Relaxed structures from a DFT study of PH3 adsorbed on Si(111), with one CH3 on each top Si atom

They can include metastable forms and reference structures, such as a clean host or a free molecule. Learned potentials proposed many of the starting structures, and made any amorphous part.

A slab (C9H39PSi54), relaxed in r2SCAN+rVV10 with the first 27 atoms held:
103
Lattice="11.531 0 0 -5.7655 9.9862 0 0 0 28" pbc="T T F"
H 1.919 1.111 5
H 5.762 1.111 5
H 9.606 1.111 5
H -0.003 4.44 5
H 3.841 4.44 5
H 7.684 4.44 5
H -1.925 7.769 5
H 1.919 7.769 5
H 5.762 7.769 5
Si 1.922 1.11 6.495
Si 5.766 1.11 6.495
Si 9.609 1.11 6.495
Si 0 4.438 6.495
Si 3.844 4.438 6.495
Si 7.687 4.438 6.495
Si -1.922 7.767 6.495
Si 1.922 7.767 6.495
Si 5.766 7.767 6.495
Si 0 0 7.28
Si 3.844 0 7.28
Si 7.687 0 7.28
Si -1.922 3.329 7.28
Si 1.922 3.329 7.28
Si 5.766 3.329 7.28
Si -3.844 6.657 7.28
Si 0 6.657 7.28
Si 3.844 6.657 7.28
Si 0 0.001 9.629
Si 3.843 0 9.628
Si 7.687 0.001 9.629
Si -1.922 3.33 9.629
Si 1.921 3.33 9.628
Si 5.766 3.33 9.629
Si -3.843 6.659 9.628
Si -0.001 6.658 9.628
Si 3.844 6.659 9.629
Si 0 2.22 10.415
Si 3.844 2.219 10.412
Si 7.688 2.22 10.415
Si -1.922 5.548 10.415
Si 1.921 5.549 10.412
Si 5.767 5.549 10.413
Si -3.844 8.877 10.415
Si 0 8.877 10.414
Si 3.844 8.877 10.414
Si -0.001 2.219 12.765
Si 3.844 2.219 12.761
Si 7.687 2.22 12.765
Si -1.924 5.548 12.766
Si 5.767 5.549 12.762
Si 1.918 5.55 12.761
Si -3.844 8.877 12.765
Si -0.001 8.877 12.764
Si 3.843 8.877 12.764
Si 3.842 4.441 13.543
Si 1.923 1.11 13.554
Si 5.766 1.11 13.554
Si 9.609 1.11 13.556
Si 0 4.439 13.555
Si 7.686 4.438 13.559
Si -1.921 7.767 13.556
Si 1.922 7.768 13.554
Si 5.765 7.767 13.555
C 3.854 4.436 15.448
C 1.928 1.116 15.461
C 5.765 1.109 15.459
C 9.613 1.112 15.462
C 0.007 4.442 15.462
C 7.692 4.439 15.464
C -1.92 7.769 15.462
C 1.924 7.768 15.461
C 5.767 7.766 15.462
H 4.752 0.989 15.847
H 2.334 2.054 15.845
H 4.48 3.623 15.82
H 2.848 4.299 15.85
H 0.415 5.377 15.848
H 4.252 5.372 15.843
H 2.529 6.947 15.85
H 2.538 0.3 15.853
H 6.373 0.292 15.851
H 10.217 0.291 15.852
H 0.917 1 15.857
H 8.601 1 15.855
H 6.166 2.044 15.856
H 10.022 2.046 15.85
H 0.614 3.623 15.851
H 8.303 3.623 15.853
H -1.004 4.327 15.857
H 6.684 4.318 15.865
H 8.096 5.375 15.852
H -1.315 6.95 15.853
H 6.37 6.945 15.852
H -2.932 7.656 15.853
H 0.912 7.654 15.852
H 4.754 7.655 15.853
H -1.511 8.704 15.85
H 2.333 8.702 15.85
H 6.177 8.7 15.851
H 3.757 2.29 18.145
P 4.683 3.197 18.725
H 3.743 4.259 18.744
H 4.369 2.791 20.049

A slab (C9H39PSi54), relaxed in r2SCAN+rVV10 with the first 27 atoms held:
103
Lattice="11.531 0 0 -5.7655 9.9862 0 0 0 28" pbc="T T F"
H 1.919 1.111 5
H 5.762 1.111 5
H 9.606 1.111 5
H -0.003 4.44 5
H 3.841 4.44 5
H 7.684 4.44 5
H -1.925 7.769 5
H 1.919 7.769 5
H 5.762 7.769 5
Si 1.922 1.11 6.495
Si 5.766 1.11 6.495
Si 9.609 1.11 6.495
Si 0 4.438 6.495
Si 3.844 4.438 6.495
Si 7.687 4.438 6.495
Si -1.922 7.767 6.495
Si 1.922 7.767 6.495
Si 5.766 7.767 6.495
Si 0 0 7.28
Si 3.844 0 7.28
Si 7.687 0 7.28
Si -1.922 3.329 7.28
Si 1.922 3.329 7.28
Si 5.766 3.329 7.28
Si -3.844 6.657 7.28
Si 0 6.657 7.28
Si 3.844 6.657 7.28
Si 0.003 0.002 9.628
Si 3.847 0.002 9.628
Si 7.691 0.002 9.629
Si -1.919 3.329 9.628
Si 1.925 3.33 9.629
Si 5.769 3.331 9.629
Si -3.841 6.659 9.629
Si 0.004 6.659 9.629
Si 3.847 6.659 9.629
Si 0.004 2.22 10.414
Si 3.848 2.221 10.415
Si 7.691 2.22 10.415
Si -1.918 5.548 10.412
Si 1.926 5.549 10.415
Si 5.77 5.549 10.415
Si -3.839 8.878 10.413
Si 0.005 8.878 10.413
Si 3.848 8.878 10.415
Si 0.006 2.22 12.763
Si 3.851 2.221 12.764
Si 7.692 2.22 12.766
Si -1.915 5.546 12.761
Si 1.929 5.549 12.765
Si 5.772 5.549 12.766
Si -3.838 8.879 12.762
Si 0.009 8.879 12.762
Si 3.851 8.877 12.766
Si -1.913 7.767 13.543
Si 1.929 1.112 13.553
Si 5.771 1.11 13.558
Si 9.616 1.111 13.555
Si 0.007 4.439 13.554
Si 3.851 4.439 13.556
Si 7.695 4.439 13.555
Si 1.93 7.768 13.555
Si 5.775 7.768 13.557
C -1.904 7.769 15.448
C 1.94 1.115 15.458
C 5.782 1.111 15.463
C 9.626 1.116 15.461
C 0.012 4.445 15.461
C 3.858 4.443 15.462
C 7.702 4.444 15.461
C 1.939 7.773 15.462
C 5.792 7.776 15.464
H 2.566 0.31 15.845
H 6.397 0.297 15.85
H 10.233 0.296 15.849
H 6.186 2.049 15.85
H 10.039 2.05 15.846
H 2.333 2.056 15.846
H 0.426 5.378 15.846
H 4.271 5.377 15.848
H 8.112 5.378 15.849
H -1.287 6.957 15.838
H 2.547 6.954 15.85
H -2.914 7.643 15.841
H -1.505 8.71 15.832
H 2.349 8.708 15.846
H 6.202 8.714 15.843
H 0.933 0.98 15.859
H 4.775 0.989 15.868
H 8.616 1.004 15.859
H 0.615 3.623 15.851
H 4.461 3.621 15.852
H 8.309 3.624 15.85
H -1 4.336 15.855
H 2.846 4.334 15.858
H 6.691 4.33 15.857
H 6.404 6.96 15.853
H 0.929 7.661 15.86
H 4.784 7.663 15.868
H -3.785 8.694 18.122
P -2.566 9.089 18.731
H -2.068 7.761 18.769
H -3.106 9.003 20.041

A slab (C9H39PSi54), relaxed in r2SCAN+rVV10 with the first 27 atoms held:
103
Lattice="11.531 0 0 -5.7655 9.9862 0 0 0 28" pbc="T T F"
H 1.919 1.111 5
H 5.762 1.111 5
H 9.606 1.111 5
H -0.003 4.44 5
H 3.841 4.44 5
H 7.684 4.44 5
H -1.925 7.769 5
H 1.919 7.769 5
H 5.762 7.769 5
Si 1.922 1.11 6.495
Si 5.766 1.11 6.495
Si 9.609 1.11 6.495
Si 0 4.438 6.495
Si 3.844 4.438 6.495
Si 7.687 4.438 6.495
Si -1.922 7.767 6.495
Si 1.922 7.767 6.495
Si 5.766 7.767 6.495
Si 0 0 7.28
Si 3.844 0 7.28
Si 7.687 0 7.28
Si -1.922 3.329 7.28
Si 1.922 3.329 7.28
Si 5.766 3.329 7.28
Si -3.844 6.657 7.28
Si 0 6.657 7.28
Si 3.844 6.657 7.28
Si 0 0.001 9.629
Si 3.844 0.001 9.629
Si 7.687 0.001 9.629
Si -1.923 3.329 9.628
Si 1.922 3.33 9.629
Si 5.766 3.33 9.629
Si -3.844 6.658 9.629
Si 0 6.658 9.629
Si 3.843 6.658 9.629
Si -0.001 2.22 10.412
Si 3.845 2.22 10.413
Si 7.687 2.219 10.416
Si -1.922 5.548 10.414
Si 1.922 5.548 10.415
Si 5.766 5.548 10.415
Si -3.843 8.877 10.413
Si 0 8.877 10.415
Si 3.844 8.877 10.415
Si -0.004 2.221 12.762
Si 3.845 2.22 12.763
Si 7.685 2.218 12.766
Si -1.923 5.548 12.764
Si 1.922 5.548 12.765
Si 5.766 5.547 12.766
Si -3.843 8.876 12.762
Si 0 8.877 12.765
Si 3.843 8.876 12.765
Si 1.921 1.112 13.545
Si 5.765 1.108 13.559
Si 9.609 1.109 13.556
Si 0 4.439 13.554
Si 3.844 4.438 13.556
Si 7.688 4.438 13.556
Si -1.921 7.766 13.555
Si 1.922 7.767 13.557
Si 5.767 7.767 13.555
C 1.932 1.109 15.45
C 5.77 1.109 15.465
C 9.616 1.112 15.462
C 0.003 4.439 15.461
C 3.846 4.437 15.462
C 7.69 4.439 15.462
C -1.922 7.764 15.46
C 1.925 7.768 15.463
C 5.771 7.773 15.462
H 2.559 0.296 15.821
H 2.331 2.045 15.844
H 10.023 2.047 15.849
H 0.608 3.618 15.85
H -2.935 7.643 15.848
H 6.176 8.711 15.845
H 6.382 0.293 15.854
H 10.224 0.294 15.852
H 0.926 0.973 15.852
H 4.762 0.987 15.866
H 8.605 0.997 15.857
H 6.174 2.045 15.854
H 4.45 3.616 15.853
H 8.296 3.62 15.853
H -1.01 4.324 15.853
H 2.833 4.325 15.854
H 6.678 4.326 15.854
H 0.411 5.372 15.851
H 4.255 5.371 15.852
H 8.098 5.374 15.851
H -1.314 6.945 15.85
H 2.531 6.948 15.853
H 6.38 6.957 15.854
H 0.913 7.655 15.856
H 4.759 7.657 15.856
H -1.522 8.697 15.859
H 2.333 8.702 15.852
H -3.832 8.914 18.153
P -2.896 9.809 18.733
H 1.9 0.845 18.9
H -3.1 9.298 20.042

A slab (C9H39PSi54), relaxed in r2SCAN+rVV10 with the first 27 atoms held:
103
Lattice="11.531 0 0 -5.7655 9.9862 0 0 0 28" pbc="T T F"
H 1.919 1.111 5
H 5.762 1.111 5
H 9.606 1.111 5
H -0.003 4.44 5
H 3.841 4.44 5
H 7.684 4.44 5
H -1.925 7.769 5
H 1.919 7.769 5
H 5.762 7.769 5
Si 1.922 1.11 6.495
Si 5.766 1.11 6.495
Si 9.609 1.11 6.495
Si 0 4.438 6.495
Si 3.844 4.438 6.495
Si 7.687 4.438 6.495
Si -1.922 7.767 6.495
Si 1.922 7.767 6.495
Si 5.766 7.767 6.495
Si 0 0 7.28
Si 3.844 0 7.28
Si 7.687 0 7.28
Si -1.922 3.329 7.28
Si 1.922 3.329 7.28
Si 5.766 3.329 7.28
Si -3.844 6.657 7.28
Si 0 6.657 7.28
Si 3.844 6.657 7.28
Si 0 0 9.629
Si 3.843 0 9.629
Si 7.687 0 9.629
Si -1.922 3.329 9.629
Si 1.922 3.328 9.629
Si 5.764 3.329 9.629
Si -3.844 6.657 9.629
Si -0.001 6.657 9.629
Si 3.843 6.657 9.629
Si 0.001 2.219 10.413
Si 3.844 2.218 10.416
Si 7.687 2.219 10.413
Si -1.922 5.547 10.415
Si 1.922 5.547 10.414
Si 5.765 5.548 10.416
Si -3.844 8.876 10.415
Si -0.001 8.876 10.414
Si 3.844 8.876 10.413
Si 0.001 2.218 12.762
Si 3.844 2.217 12.767
Si 7.686 2.218 12.762
Si -1.923 5.546 12.765
Si 1.922 5.545 12.764
Si 5.765 5.547 12.766
Si -3.845 8.874 12.765
Si -0.001 8.874 12.763
Si 3.843 8.873 12.762
Si 9.609 1.108 13.546
Si 1.922 1.107 13.556
Si 5.767 1.107 13.556
Si 0 4.436 13.555
Si 3.844 4.437 13.557
Si 7.687 4.436 13.556
Si -1.922 7.765 13.555
Si 1.921 7.764 13.552
Si 5.764 7.766 13.559
C 1.922 1.107 15.463
C 5.774 1.105 15.463
C 9.611 1.105 15.453
C 0.002 4.436 15.461
C 3.845 4.439 15.463
C 7.69 4.435 15.462
C -1.92 7.765 15.462
C 1.924 7.77 15.457
C 5.766 7.768 15.465
H 6.38 0.284 15.848
H 10.21 0.278 15.838
H 8.597 0.997 15.84
H 10.025 2.035 15.848
H 2.333 8.707 15.839
H 2.531 0.29 15.852
H 0.91 0.988 15.854
H 4.763 0.99 15.858
H 2.326 2.043 15.853
H 6.183 2.038 15.853
H 0.608 3.616 15.851
H 4.453 3.621 15.854
H 8.298 3.615 15.851
H -1.01 4.322 15.853
H 2.833 4.322 15.854
H 6.678 4.318 15.854
H 0.41 5.37 15.851
H 4.25 5.375 15.853
H 8.096 5.369 15.853
H -1.313 6.946 15.851
H 6.37 6.947 15.855
H 2.534 6.957 15.854
H -2.932 7.65 15.854
H 0.913 7.658 15.852
H 4.756 7.661 15.863
H -1.513 8.7 15.851
H 6.178 8.701 15.855
H 2.212 9.979 18.307
P 3.503 9.559 18.72
H 9.769 0.901 18.752
H 3.151 9.577 20.096
